Relaxed structures: amorphous SiO2/HfO2 with an oxide layer of 75% Ba and 25% Bi

Each slab has the added oxide between SiO2 below and HfO2 above. Learned potentials melted, quenched and relaxed it. DFT then relaxed only its middle, for up to 12 steps.

A slab (Ba6Bi2Hf24O105Si24), relaxed in r2SCAN:
161
Lattice="10.5 0 0 0 10.5 0 0 0 30" pbc="T T F"
O 0.076 7.246 5.276
O 2.615 6.814 5.451
O 7.717 6.801 5.805
O 5.443 2.107 5.942
O 3.907 4.44 5.856
O 1.752 9.341 5.917
O 6.523 4.466 5.993
Si 1.427 7.761 6.027
O 3.986 0.092 6.102
O 5.176 6.732 6.094
Si 9.23 7.217 6.205
Si 3.738 6.014 6.284
O 6.92 10.473 6.288
Si 5.208 3.607 6.419
O 9.103 8.836 6.39
Si 5.449 0.635 6.622
Si 6.545 5.991 6.561
Si 2.524 10.424 6.849
O 1.488 1.186 7.075
Si 8.323 10.082 7.058
O 9.539 5.99 7.249
O 9.348 0.839 7.26
O 10.342 3.313 7.289
O 1.266 7.563 7.644
Si 0.108 1.765 7.77
O 3.376 6.123 7.869
O 5.057 3.62 8.036
Si 10.142 4.735 8.069
O 5.37 0.556 8.241
O 6.45 5.825 8.211
O 2.964 9.984 8.368
O 7.96 9.428 8.485
Si 2.001 6.512 8.64
O 1.083 5.178 8.68
Si 5.653 4.68 9.099
Si 4.172 0.146 9.247
O 0.117 1.683 9.416
O 9.237 4.607 9.44
Si 6.95 9.666 9.795
O 6.781 3.85 9.864
O 5.296 9.499 9.922
O 2.158 7.286 9.997
O 7.401 0.745 10.054
O 4.618 5.243 10.185
O 4.082 1.267 10.392
O 0.432 9.763 10.37
Si 8.078 4.471 10.555
Bi 0.228 7.741 10.691
Si 0.165 0.768 10.798
O 7.52 8.562 10.894
O 7.825 5.879 11.348
Si 7.831 1.601 11.357
O 8.389 3.171 11.517
O 2.352 4.522 11.549
Si 3.904 4.725 11.593
O 9.275 0.894 11.737
O 1.364 1.337 11.74
Si 4.784 1.742 11.83
O 4.716 3.323 11.918
Si 7.575 7.382 12.044
O 6.404 1.408 12.198
O 1.338 7.547 12.354
O 4.391 5.704 12.793
O 3.846 0.988 12.911
O 8.963 7.71 12.876
Ba 0.483 3.918 12.979
O 6.225 7.516 12.958
Si 2.198 0.971 13.13
O 1.84 9.942 13.513
Si 1.912 8.333 13.611
Si 4.83 6.914 13.756
O 3.479 7.921 13.865
O 1.813 2.049 14.22
O 9.825 5.67 14.408
Si 9.724 7.256 14.432
Ba 7.445 9.961 14.494
O 0.79 7.88 14.731
O 5.182 6.578 15.258
O 8.709 7.937 15.442
O 8.596 1.279 15.646
O 5.946 0.486 16.226
Ba 3.737 1.844 16.352
Ba 7.493 5.719 16.412
Bi 0.074 2.314 16.626
Ba 2.56 6.178 16.589
O 5.832 3.253 16.99
O 1.794 3.717 16.959
Hf 7.249 1.74 17.057
O 8.875 3.477 17.099
Ba 5.441 9.051 18.137
O 3.215 7.691 18.444
O 7.663 0.144 18.513
O 7.611 7.713 18.508
O 3.298 10.478 18.641
O 3.712 5.089 18.73
O 0.225 7.821 18.73
O 0.192 2.5 18.758
O 3.714 2.589 18.785
O 0.219 10.329 18.801
O 0.206 5.039 18.9
O 7.222 5.066 18.866
O 7.248 2.584 18.975
Hf 1.979 3.771 19.13
Hf 5.446 3.759 19.121
Hf 9.041 8.994 19.135
Hf 1.887 9.044 19.215
Hf 8.98 3.802 19.265
O 5.433 7.508 20.218
Hf 3.723 1.127 20.306
Hf 3.716 6.482 20.276
Hf 7.192 6.536 20.284
Hf 0.212 1.149 20.379
Hf 7.182 1.095 20.39
Hf 0.223 6.458 20.357
O 1.938 2.299 20.543
O 5.435 2.332 20.56
O 8.985 7.626 20.638
O 9.029 2.321 20.651
O 1.966 7.608 20.667
O 5.494 10.36 20.676
O 5.421 5.045 20.765
O 1.994 5.055 20.753
O 8.965 5.106 20.812
O 1.945 10.288 20.843
O 8.931 10.266 20.789
O 0.218 6.201 22.45
O 7.212 6.195 22.448
O 7.212 0.949 22.466
O 0.215 0.953 22.469
O 3.706 0.953 22.468
O 3.701 6.201 22.451
O 7.214 8.921 22.645
O 0.214 3.671 22.661
O 3.713 3.672 22.662
O 7.213 3.666 22.652
O 0.216 8.925 22.651
O 3.712 8.926 22.652
Hf 1.963 4.788 22.94
Hf 5.464 4.783 22.935
Hf 8.963 4.782 22.935
Hf 1.964 10.044 22.949
Hf 5.464 10.039 22.944
Hf 8.965 10.038 22.945
Hf 0.215 7.448 24.036
Hf 7.214 7.447 24.031
Hf 3.712 7.45 24.037
Hf 0.213 2.201 24.056
Hf 3.713 2.202 24.055
Hf 7.213 2.199 24.052
O 1.962 0.906 24.431
O 5.464 0.903 24.422
O 8.963 0.901 24.424
O 1.962 6.156 24.415
O 5.462 6.154 24.402
O 8.965 6.151 24.403
O 5.467 3.348 24.474
O 8.96 3.347 24.473
O 1.963 3.351 24.474
O 1.964 8.598 24.468
O 5.466 8.594 24.463
O 8.962 8.592 24.461

A slab (Ba6Bi2Hf24O105Si24), relaxed in r2SCAN:
161
Lattice="10.5 0 0 0 10.5 0 0 0 30" pbc="T T F"
O 3.533 9.895 5.434
O 1.272 0.677 5.522
O 3.287 2.171 5.489
O 3.229 7.18 5.783
O 9.991 2.781 5.877
Si 2.821 0.724 6.037
O 2.45 4.68 6
O 9.232 0.253 6.226
O 5.011 3.895 6.177
Si 0.002 1.269 6.284
O 7.404 2.807 6.333
Si 3.462 3.5 6.396
Si 3.416 8.642 6.464
Si 2.376 6.126 6.694
Si 8.826 3.444 6.804
O 8.62 5.064 6.903
O 0.836 6.633 6.856
Si 6.089 3.212 7.181
O 1.993 8.897 7.26
O 4.726 8.61 7.397
O 7.237 9.408 7.351
Si 8.752 9.887 7.525
O 3.221 0.674 7.643
O 6.768 6.92 7.597
O 9.786 8.64 7.698
O 0.48 1.343 7.843
Si 0.744 7.982 7.787
O 5.498 1.942 8.003
O 3.233 3.182 7.996
Si 7.53 5.58 8.019
Si 6.188 8.374 8.015
O 6.457 4.384 8.232
O 3.021 6.167 8.209
O 9.069 2.975 8.346
Si 3.953 1.817 8.545
O 8.807 0.345 8.844
Si 9.789 1.639 8.903
O 1.083 7.535 9.33
O 8.254 5.89 9.443
Si 2.473 6.706 9.617
O 6.062 8.547 9.629
O 3.759 1.803 10.109
O 3.539 7.763 10.164
O 10.305 1.72 10.395
O 2.315 5.551 10.688
Si 4.821 8.524 10.709
O 4.378 10.047 10.886
Si 8.593 6.108 11.048
Si 3.503 0.805 11.362
O 9.949 5.257 11.423
O 1.914 0.59 11.534
O 8.801 7.643 11.451
Ba 7.795 10.018 11.541
Si 0.452 1.326 11.851
O 7.377 5.398 11.945
O 5.378 7.953 12.093
O 3.631 3.879 12.198
Si 2.703 5.184 12.23
O 6.116 3.068 12.386
O 8.814 3.262 12.432
O 10.113 0.205 12.613
O 0.689 2.751 12.598
O 4.173 1.381 12.698
Si 10.281 4.222 12.687
Ba 0.854 8.237 12.749
Si 7.41 3.977 12.752
O 3.461 6.413 12.936
O 1.325 5.033 13.021
Si 4.63 2.918 13.058
Si 4.352 7.716 13.426
O 3.355 8.94 13.597
O 7.341 9.585 13.876
O 9.787 4.828 14.195
O 7.333 4.137 14.392
Bi 7.608 7.663 14.531
O 4.456 3.103 14.613
O 5.296 7.323 14.665
O 9.992 8.081 14.918
Ba 1.7 3.173 15.249
Si 8.764 4.067 15.274
Ba 9.17 0.207 15.41
O 9.534 2.719 15.586
Ba 4.887 0.077 15.724
Ba 5.296 5.009 16.122
O 7.036 1.364 16.398
Bi 0.286 6.843 16.417
O 7.477 8.501 16.432
O 8.376 5.004 16.554
O 2.607 5.098 16.609
O 2.539 1.358 16.71
O 1.577 8.342 17.024
Hf 7.458 1.484 18.231
O 6.531 3.462 18.245
O 9.345 7.083 18.231
O 6.247 10.139 18.25
O 8.886 10.285 18.323
O 3.973 3.234 18.391
O 6.726 6.574 18.378
O 3.999 6.755 18.414
Hf 7.577 8.514 18.392
O 8.996 3.017 18.487
Hf 2.773 4.96 18.529
Hf 2.629 1.629 18.592
Hf 7.905 4.886 18.612
O 3.508 10.13 18.554
Hf 2.587 8.28 18.734
O 1.42 3.496 18.92
O 1.467 6.375 19.137
O 0.863 1.156 19.504
O 6.25 1.478 19.95
Hf 10.279 2.978 19.94
O 0.945 8.735 19.862
Hf 5.07 10.194 19.93
Hf 5.274 3.265 19.973
Hf 5.324 6.674 19.989
Hf 10.298 6.953 20
Hf 10.048 10.228 19.98
O 6.28 8.464 20.072
O 9.372 5.003 20.22
O 6.504 4.937 20.276
O 3.77 1.491 20.424
O 3.874 4.969 20.411
O 8.928 8.474 20.43
O 9.027 1.43 20.539
O 3.79 8.402 20.481
O 4.965 3.214 22.094
O 10.218 3.209 22.11
O 4.966 6.716 22.09
O 10.218 6.711 22.111
O 4.965 10.217 22.094
O 10.216 10.207 22.108
O 2.44 3.214 22.292
O 7.692 3.217 22.299
O 2.437 6.714 22.288
O 7.694 6.719 22.299
O 2.438 10.211 22.289
O 7.69 10.22 22.301
Hf 3.557 1.463 22.575
Hf 8.808 1.467 22.595
Hf 3.556 4.966 22.575
Hf 8.809 4.967 22.595
Hf 3.556 8.464 22.573
Hf 8.808 8.469 22.593
Hf 0.977 3.21 23.69
Hf 6.218 3.218 23.682
Hf 0.976 6.712 23.689
Hf 6.218 6.718 23.679
Hf 0.976 10.21 23.688
Hf 6.217 10.219 23.683
O 4.925 4.971 24.049
O 4.925 8.468 24.047
O 2.127 1.46 24.107
O 4.927 1.47 24.051
O 7.368 1.47 24.117
O 10.185 1.461 24.063
O 2.124 4.965 24.107
O 7.365 4.969 24.112
O 10.181 4.959 24.068
O 2.125 8.459 24.107
O 7.365 8.47 24.113
O 10.181 8.467 24.067

A slab (Ba6Bi2Hf24O105Si24), relaxed in r2SCAN:
161
Lattice="10.5 0 0 0 10.5 0 0 0 30" pbc="T T F"
O 6.418 1.572 5.418
O 6.151 4.342 5.444
O 4.098 6.416 5.419
O 1.29 6.825 5.463
O 8.534 3.008 5.591
O 9.166 7.465 5.563
O 7.341 9.453 5.724
O 0.769 2.7 5.99
Si 6.956 3.012 5.987
O 6.619 6.899 5.995
O 4.811 10.078 5.983
O 10.021 4.987 6.053
Si 5.498 5.743 6.051
Si 6.309 0.128 6.177
Si 10.364 6.546 6.193
Si 2.75 7.057 6.158
Si 7.791 7.989 6.278
O 2.642 0.963 6.448
Si 9.867 3.431 6.398
O 2.774 8.665 6.389
Si 3.431 10.082 6.811
Si 2.055 2.389 6.946
O 3.116 3.634 6.966
O 6.863 2.955 7.62
O 5.06 5.32 7.558
O 2.64 6.227 7.552
O 6.517 0.387 7.762
O 10.346 6.828 7.804
Si 3.524 4.917 7.91
O 8.091 8.083 7.885
O 9.66 3.035 7.973
O 3.594 10.123 8.418
O 1.585 2.335 8.504
Si 6.589 1.735 8.648
Si 9.029 7.041 8.724
O 8.13 5.674 8.898
O 5.038 2.176 9.003
O 1.133 9.661 9.143
Si 0.244 2.859 9.245
O 3.55 4.4 9.45
O 8.989 10.1 9.638
Si 2.711 9.814 9.753
Si 4.775 3.458 9.937
O 9.72 7.733 10.014
Si 10.343 9.23 10
O 7.251 1.454 10.066
O 0.331 4.262 10.12
O 6.108 4.348 10.062
Si 7.471 5.123 10.313
O 0.041 1.758 10.433
O 3.054 8.544 10.594
Si 7.915 0.12 10.72
O 2.868 0.671 10.754
O 8.463 4.012 11.04
O 4.594 2.795 11.398
O 7.26 6.26 11.44
Si 9.972 4.528 11.503
O 6.929 9.603 11.452
O 0.215 9.746 11.512
Si 10.317 0.81 11.731
O 8.713 0.878 11.939
Si 3.518 1.629 11.909
O 9.751 6.025 12.084
O 2.369 2.68 12.382
O 0.006 3.678 12.758
Si 8.248 6.395 12.786
Ba 6.709 2.379 13.005
Ba 3.015 8.846 13.022
O 4.306 0.859 13.052
Si 6.95 9.123 13.085
O 0.431 1.183 13.162
O 8.174 7.985 13.195
Si 1.114 2.657 13.373
O 5.547 8.556 13.562
O 7.98 5.376 13.978
O 7.362 10.426 13.974
O 1.396 2.87 14.888
O 1.13 9.312 14.904
Bi 5.149 10.243 15.546
Ba 9.437 10.334 15.623
O 3.839 8.557 16.009
O 3.349 0.683 16.288
O 3.947 3.603 16.366
Ba 9.719 5.829 16.402
Ba 3.143 5.998 16.547
Hf 2.385 2.499 16.645
Hf 2.078 9.453 16.576
O 6.628 0.332 17.127
O 0.917 0.667 17.092
O 1.104 4.157 17.143
O 1.065 7.632 17.113
Ba 6.196 3.979 17.769
O 7.727 5.986 18.34
O 4.787 5.917 18.648
O 2.236 2.369 18.748
Bi 6.163 7.538 18.822
O 2.103 9.39 18.798
O 10.033 9.393 18.843
O 4.75 9.499 18.849
O 4.947 2.18 18.862
O 10.208 5.84 18.949
O 2.191 5.868 18.948
Hf 5.956 0.541 19.021
O 10.125 2.362 18.953
Hf 0.91 0.649 19.162
Hf 0.987 4.125 19.19
Hf 1.001 7.59 19.205
O 7.74 0.583 19.995
O 7.71 3.915 20.032
Hf 8.673 5.744 20.214
Hf 3.653 2.421 20.43
Hf 3.66 5.808 20.413
O 7.718 7.683 20.361
Hf 3.508 9.397 20.439
Hf 8.86 2.383 20.473
Hf 8.927 9.328 20.47
O 2.414 0.658 20.592
O 2.401 4.058 20.64
O 2.459 7.649 20.642
O 4.99 7.564 20.781
O 4.97 0.585 20.917
O 10.177 0.574 20.9
O 4.88 4.123 20.892
O 10.127 4.11 20.877
O 10.216 7.682 20.863
O 3.79 2.359 22.531
O 9.04 2.359 22.534
O 3.79 5.861 22.532
O 9.04 5.86 22.534
O 3.791 9.359 22.531
O 9.04 9.357 22.533
O 1.067 2.356 22.734
O 6.319 2.358 22.729
O 1.068 5.856 22.732
O 6.319 5.857 22.728
O 1.068 9.356 22.731
O 6.318 9.358 22.728
Hf 5.207 0.609 23.016
Hf 10.457 0.604 23.018
Hf 5.207 4.109 23.014
Hf 10.456 4.105 23.02
Hf 5.206 7.608 23.014
Hf 10.456 7.605 23.019
Hf 2.543 2.355 24.119
Hf 7.792 2.357 24.119
Hf 2.543 5.855 24.119
Hf 7.793 5.857 24.119
Hf 2.545 9.354 24.118
Hf 7.792 9.357 24.118
O 1.398 0.604 24.544
O 3.84 0.607 24.488
O 6.647 0.608 24.541
O 9.089 0.606 24.491
O 1.398 4.106 24.547
O 3.839 4.107 24.487
O 6.647 4.109 24.542
O 9.088 4.109 24.492
O 1.4 7.605 24.544
O 3.84 7.608 24.49
O 6.648 7.608 24.54
O 9.089 7.608 24.493

A slab (Ba6Bi2Hf24O105Si24), relaxed in r2SCAN:
161
Lattice="10.5 0 0 0 10.5 0 0 0 30" pbc="T T F"
O 2.559 4.74 5.415
O 4.433 6.752 5.429
O 5.259 4.156 5.485
O 10.474 4.151 5.752
Si 4.066 5.213 5.863
O 2.59 8.597 5.862
O 5.133 9.379 5.925
O 5.955 1.586 5.97
O 10.284 9.016 6.14
O 7.864 3.404 6.163
Si 6.244 3.152 6.349
Si 4.122 8.143 6.268
Si 1.242 4.993 6.367
O 0.971 6.608 6.398
O 7.634 10.082 6.426
Si 6.064 0.06 6.583
Si 1.165 8.214 6.569
Si 9.262 3.897 6.827
Si 8.955 9.348 7.066
O 3.843 5.244 7.462
O 9.126 5.378 7.469
O 8.441 7.936 7.639
O 5.896 3.523 7.895
O 1.379 4.453 7.919
O 4.256 7.725 7.866
O 9.848 2.943 8.042
O 5.434 0.229 8.083
O 1.408 8.662 8.103
O 6.817 6.023 8.243
Si 8.358 6.497 8.319
O 9.446 10.3 8.28
Si 3.867 6.323 8.656
Si 0.545 3.571 9.016
Si 6.134 4.733 8.957
O 1.371 2.274 9.511
O 2.6 6.67 9.53
Si 5.907 0.082 9.614
Si 1.71 8.06 9.634
O 4.841 5.498 9.675
O 7.319 9.827 9.68
Si 8.85 10.37 9.788
O 8.689 6.682 9.873
O 7.003 4.227 10.23
O 6.193 1.512 10.341
O 3.846 2.419 10.262
O 0.004 4.334 10.319
O 4.738 9.811 10.385
O 0.562 7.321 10.526
O 9.043 1.244 10.608
O 2.435 9.061 10.633
O 9.619 9.233 10.595
Si 2.347 2.164 10.777
Si 9.506 7.626 10.89
Si 5.031 2.057 11.318
O 2.28 0.744 11.539
Si 3.568 10.075 11.514
O 2.044 3.466 11.752
Si 0.461 3.987 11.847
Si 6.903 4.087 11.868
O 5.375 3.428 12.127
Si 8.968 1.698 12.204
O 4.554 0.902 12.332
Ba 3.568 5.852 12.316
O 10.319 2.622 12.431
O 7.784 2.815 12.371
O 9.02 7.575 12.386
O 0.356 5.309 12.69
O 6.998 5.391 12.726
O 3.688 9.035 12.784
Ba 0.649 9.346 13.044
O 8.875 0.515 13.24
O 5.122 7.08 13.876
Bi 7.421 7.341 13.949
O 6.181 9.355 14.036
Si 4.712 8.649 14.062
Si 0.777 5.741 14.303
O 2.291 5.138 14.358
O 0.645 7.313 14.394
Ba 6.397 1.371 14.774
Ba 1.951 2.575 14.765
O 1.256 0.159 15.164
O 10.237 4.835 15.171
O 3.815 8.87 15.359
O 8.492 2.329 15.852
O 3.812 1.138 16.102
Bi 5.891 5.099 16.172
Ba 9.384 10.037 16.179
O 7.866 7.673 16.26
Hf 2.575 9.942 16.455
Hf 9.402 3.78 16.668
O 5.374 3.238 16.834
O 0.773 2.931 16.971
O 1.028 8.71 17.036
O 7.749 4.978 17.128
Hf 4.313 1.848 17.915
O 5.735 6.174 17.936
O 9.97 5.951 18.131
Hf 7.895 6.994 18.105
O 3.459 9.065 18.202
O 5.956 0.822 18.263
O 2.409 0.908 18.287
O 9.904 0.606 18.367
O 2.688 6.41 18.466
Hf 0.863 7.442 18.489
Hf 0.678 2.1 18.753
O 9.314 3.309 18.8
O 9.292 8.364 18.817
O 6.487 8.379 18.923
O 3.766 3.487 19.033
Hf 4.514 7.48 18.973
Ba 6.411 3.872 19.665
Hf 2.724 4.921 19.905
Hf 9.861 4.907 19.908
O 1.129 8.84 19.914
Hf 9.792 9.96 19.947
Hf 2.786 10.069 19.944
Hf 6.1 10.13 19.889
O 1.099 3.654 19.967
O 8.08 5.879 20.15
O 4.41 0.906 20.327
O 7.945 0.365 20.4
O 4.409 6.013 20.413
O 0.939 6.157 20.393
O 0.953 0.808 20.456
O 4.433 8.835 20.452
O 2.714 4.847 22.058
O 6.216 4.848 22.058
O 9.717 4.847 22.056
O 2.716 10.096 22.059
O 6.214 10.097 22.059
O 9.717 10.097 22.06
O 2.715 7.374 22.25
O 2.716 2.122 22.251
O 6.216 2.123 22.253
O 9.713 2.123 22.251
O 6.215 7.374 22.253
O 9.715 7.373 22.251
Hf 0.964 1.008 22.541
Hf 4.465 1.007 22.542
Hf 7.964 1.008 22.542
Hf 0.964 6.258 22.54
Hf 4.465 6.259 22.54
Hf 7.964 6.259 22.54
Hf 2.716 3.593 23.64
Hf 6.216 3.594 23.641
Hf 9.715 3.594 23.641
Hf 2.715 8.843 23.642
Hf 6.216 8.844 23.643
Hf 9.716 8.844 23.643
O 0.964 4.888 24.014
O 4.464 4.888 24.014
O 7.967 4.887 24.014
O 0.966 10.138 24.016
O 4.465 10.137 24.017
O 7.965 10.136 24.016
O 0.964 2.447 24.064
O 4.465 2.447 24.067
O 7.964 2.446 24.069
O 0.966 7.696 24.066
O 4.464 7.696 24.066
O 7.966 7.695 24.068

A slab (Ba6Bi2Hf24O105Si24), relaxed in r2SCAN:
161
Lattice="10.5 0 0 0 10.5 0 0 0 30" pbc="T T F"
O 8.712 0.802 5.479
O 3.571 0.845 5.646
O 0.924 1.578 5.593
O 3.072 6.178 5.635
O 9.361 3.34 5.721
O 2.744 3.464 5.735
O 8.337 8.736 5.92
O 6.132 10.405 5.877
O 0.664 5.128 6.042
Si 9.87 1.815 6.058
O 8.807 6.131 6.13
O 4.128 8.732 6.105
Si 2.43 1.911 6.163
Si 7.721 10.218 6.222
Si 2.249 4.91 6.283
Si 4.583 10.281 6.404
Si 9.651 4.77 6.465
Si 3.612 7.319 6.691
Si 8.448 7.494 6.961
O 4.711 6.505 7.569
O 9.931 1.533 7.662
O 7.008 7.413 7.654
O 2.352 7.602 7.7
O 2.51 1.845 7.79
O 7.852 10.403 7.835
O 2.392 4.998 7.908
O 4.439 0.126 8.007
O 9.295 4.494 8.037
O 9.434 7.773 8.239
O 7.606 2.42 8.331
O 6.715 4.896 8.419
Si 6.062 6.389 8.429
Si 8.604 1.15 8.516
Si 2.115 6.365 8.739
Si 3.667 1.329 8.808
Si 7.96 3.932 8.79
Ba 1.055 10.033 9.088
O 4.771 2.489 9.184
O 0.604 6.1 9.197
Si 10.004 7.195 9.671
O 2.989 6.843 10.009
O 5.851 6.841 9.958
O 2.925 0.736 10.063
O 8.885 0.819 10.066
O 8.493 3.724 10.306
O 8.805 6.419 10.457
O 0.203 8.347 10.453
Si 4.494 3.233 10.632
O 3.018 3.937 10.564
O 5.608 4.399 10.806
O 0.566 3.519 11.329
Si 5.675 5.932 11.291
Si 9.474 3.546 11.579
Si 2.869 6.913 11.647
Si 8.499 0.762 11.699
Si 1.977 4.189 11.791
O 4.559 2.353 11.981
O 1.75 5.779 12.034
Si 8.553 6.203 12.051
O 4.365 6.363 12.127
O 6.978 0.644 12.226
O 9.335 9.993 12.195
O 9.092 2.154 12.307
O 6.944 6.151 12.28
O 2.548 8.236 12.418
O 9.125 4.773 12.571
O 9.32 7.359 12.843
Bi 3.002 10.399 12.855
O 2.629 3.634 13.148
O 7.229 8.801 13.252
Si 8.851 8.86 13.269
Si 4.098 2.887 13.515
O 4.934 9.752 13.463
Si 6.446 10.236 13.563
O 5.205 3.747 14.247
O 1.417 10.165 14.245
O 3.598 1.586 14.327
O 9.386 9.179 14.696
Ba 5.444 7.05 14.81
O 6.976 0.317 14.974
Ba 0.977 7.455 14.969
Bi 0.86 1.454 15.175
Ba 7.805 3.453 15.283
O 9.318 5.678 15.538
O 3.447 8.323 15.607
O 9.47 1.14 16.079
Hf 8.458 9.916 16.446
O 6.746 5.415 16.477
O 7.154 8.228 16.55
O 1.909 0.902 16.86
Ba 4.438 1.85 16.854
Hf 8.435 6.626 16.94
O 9.742 8.348 16.959
Hf 3.442 8.4 17.498
O 1.847 7.229 17.625
O 3.909 4.353 17.659
O 4.868 7.135 17.955
O 6.381 3.139 18.089
Hf 5.59 5.133 18.142
O 4.793 9.885 18.213
O 7.606 10.124 18.341
O 9.796 6.431 18.54
O 0.461 2.87 18.581
Hf 0.457 8.195 18.632
O 10.208 10.156 18.596
Hf 1.242 1.041 18.757
O 7.206 6.534 18.811
Hf 6.397 8.482 18.806
O 2.273 9.453 19.09
O 3 1.531 19.491
Ba 2.674 4.3 19.903
Hf 6.526 2.906 20.018
O 8.084 4.374 20.028
O 8.161 1.671 20.063
Hf 9.696 3.131 20.098
Hf 4.01 10.318 20.076
Hf 8.871 10.251 20.09
Hf 8.758 6.4 20.205
O 7.93 8.422 20.227
O 5.373 4.588 20.251
O 5.215 8.649 20.465
O 0.103 1.241 20.605
O 5.413 1.268 20.56
O 0.047 4.886 20.634
O 10.433 8.187 20.55
O 4 3.067 22.207
O 9.255 3.086 22.207
O 4.006 6.557 22.213
O 9.258 6.585 22.205
O 3.999 10.08 22.216
O 9.252 10.074 22.215
O 1.277 3.079 22.409
O 6.529 3.076 22.395
O 1.285 6.579 22.405
O 6.531 6.573 22.396
O 1.278 10.076 22.421
O 6.524 10.078 22.41
Hf 0.166 1.329 22.699
Hf 5.408 1.328 22.697
Hf 0.165 4.831 22.692
Hf 5.409 4.823 22.691
Hf 0.165 8.326 22.704
Hf 5.417 8.322 22.694
Hf 2.749 3.075 23.796
Hf 7.993 3.081 23.787
Hf 2.748 6.571 23.798
Hf 7.999 6.576 23.787
Hf 2.75 10.074 23.805
Hf 7.997 10.078 23.795
O 1.598 1.329 24.229
O 4.039 1.327 24.173
O 6.846 1.334 24.22
O 9.285 1.335 24.161
O 1.596 4.829 24.225
O 4.039 4.814 24.167
O 6.844 4.827 24.216
O 9.286 4.835 24.158
O 1.6 8.321 24.235
O 4.041 8.318 24.161
O 6.85 8.324 24.219
O 9.289 8.327 24.171

A slab (Ba6Bi2Hf24O105Si24), relaxed in r2SCAN:
161
Lattice="10.5 0 0 0 10.5 0 0 0 30" pbc="T T F"
O 4.519 5.859 5.331
O 4.384 8.617 5.432
O 6.736 7.377 5.47
O 4.951 3.143 5.665
O 8.844 5.83 5.808
O 5.227 0.574 5.867
Si 5.155 7.275 5.854
O 8.979 3.137 6.007
O 2.621 10.382 6.12
O 0.638 4.596 6.264
Si 4.517 4.554 6.322
Si 4.161 9.939 6.339
Si 8.043 7.101 6.404
O 8.569 0.456 6.513
Si 9.541 4.578 6.524
O 9.036 8.365 6.466
O 1.422 2.11 6.574
Si 5.426 1.963 6.682
Si 8.461 1.982 7.029
O 3.075 4.313 7.015
Si 1.624 3.633 7.129
Si 1.598 0.597 7.155
O 6.899 2.22 7.248
Si 9.264 9.726 7.303
O 0.322 10.137 7.348
O 5.689 4.797 7.429
O 5.017 7.252 7.48
O 7.51 6.721 7.902
O 4.508 1.939 8.036
O 4.37 9.854 7.978
O 9.303 4.631 8.157
Si 6.006 6.187 8.201
O 9.339 2.092 8.41
O 2.257 0.732 8.634
O 1.1 3.578 8.682
Si 3.866 0.668 8.82
O 8.564 9.489 8.77
Si 10.008 3.449 9.042
O 5.336 6.335 9.665
O 0.106 8.235 10.071
Si 9.021 8.632 10.11
Ba 6.254 2.903 10.158
O 2.623 7.16 10.218
O 4.543 0.683 10.254
O 8.212 7.283 10.444
O 9.776 3.53 10.582
Si 4.045 6.467 10.656
Si 1.384 7.877 11.038
O 3.869 4.915 11.092
O 7.114 4.938 11.219
O 8.566 9.647 11.293
O 1.869 9.321 11.597
Si 7.858 6.245 11.668
O 10.494 0.82 11.821
O 7.721 1.557 11.914
O 4.504 7.339 11.957
Si 8.906 0.507 12.125
Ba 5.723 9.872 12.212
O 0.96 6.98 12.31
O 2.499 1.157 12.432
Si 1.326 0.076 12.451
O 4.378 2.92 12.629
O 9.177 5.899 12.579
Si 3.906 4.48 12.68
O 6.937 7.143 12.719
Ba 0.469 3.548 12.852
Si 5.433 6.862 13.262
O 2.576 4.799 13.412
O 5.166 5.262 13.452
Si 10.298 6.722 13.456
Si 3.566 1.778 13.557
O 8.827 0.109 13.697
Bi 7.283 3.37 13.713
O 9.675 8.146 13.883
O 4.702 0.725 13.99
O 0.882 10.131 13.97
O 5.092 7.783 14.48
Si 9.868 9.629 14.478
O 2.655 2.33 14.726
O 0.236 5.803 14.678
O 9.035 3.44 14.841
O 6.064 2.807 15.181
O 6.678 9.882 15.735
O 9.727 9.788 16.039
Hf 5.476 1.03 16.08
Ba 3.389 4.645 16.099
Bi 9.684 4.754 16.417
Hf 5.171 8.332 16.496
O 4.103 10.035 16.491
Ba 1.82 0.718 16.598
O 0.826 3.596 16.791
O 3.879 7.056 17.091
O 7.051 7.628 17.118
O 4.196 2.167 17.159
Hf 8.031 9.824 17.28
O 6.989 1.196 17.482
O 9.229 0.6 18.508
O 9.328 3.497 18.737
O 2.883 4.197 18.651
O 8.896 8.606 18.718
O 6.052 9.319 18.657
O 6.076 3.301 18.946
Hf 1.048 3.49 18.907
O 2.103 1.664 19.064
Hf 7.858 2.118 19.094
Hf 4.075 2.586 19.105
Hf 7.098 7.489 19.14
O 0.383 5.47 19.215
O 5.447 6.31 19.544
Ba 2.801 6.809 19.649
O 7.905 5.844 19.934
O 4.217 0.866 20.199
Hf 9.382 9.924 20.241
O 7.546 0.664 20.425
Hf 6.067 4.677 20.445
Hf 9.49 4.8 20.489
Hf 5.719 10.064 20.513
O 0.272 0.852 20.645
O 0.867 8.972 20.666
Hf 2.055 0.276 20.754
O 7.523 8.647 20.84
O 0.574 3.509 20.871
O 7.794 3.468 20.858
O 4.341 3.683 20.853
O 4.189 8.804 20.863
O 2.424 7.025 22.442
O 5.918 7.02 22.447
O 9.416 7.022 22.443
O 2.428 1.769 22.467
O 5.92 1.767 22.469
O 9.415 1.767 22.469
O 2.427 9.552 22.641
O 5.929 9.55 22.644
O 9.424 9.55 22.642
O 2.424 4.296 22.652
O 5.92 4.293 22.663
O 9.42 4.293 22.658
Hf 0.675 8.435 22.921
Hf 4.176 8.433 22.922
Hf 7.675 8.432 22.925
Hf 0.673 3.181 22.95
Hf 4.171 3.178 22.955
Hf 7.669 3.179 22.956
Hf 2.427 0.511 24.045
Hf 5.927 0.511 24.048
Hf 9.425 0.511 24.047
Hf 2.424 5.774 24.031
Hf 5.92 5.774 24.038
Hf 9.422 5.773 24.034
O 0.674 1.807 24.42
O 4.174 1.805 24.429
O 7.669 1.808 24.43
O 0.671 7.065 24.393
O 4.169 7.065 24.4
O 7.669 7.066 24.401
O 0.674 4.626 24.468
O 4.168 4.623 24.475
O 7.672 4.626 24.473
O 0.676 9.863 24.459
O 4.178 9.861 24.459
O 7.679 9.862 24.464
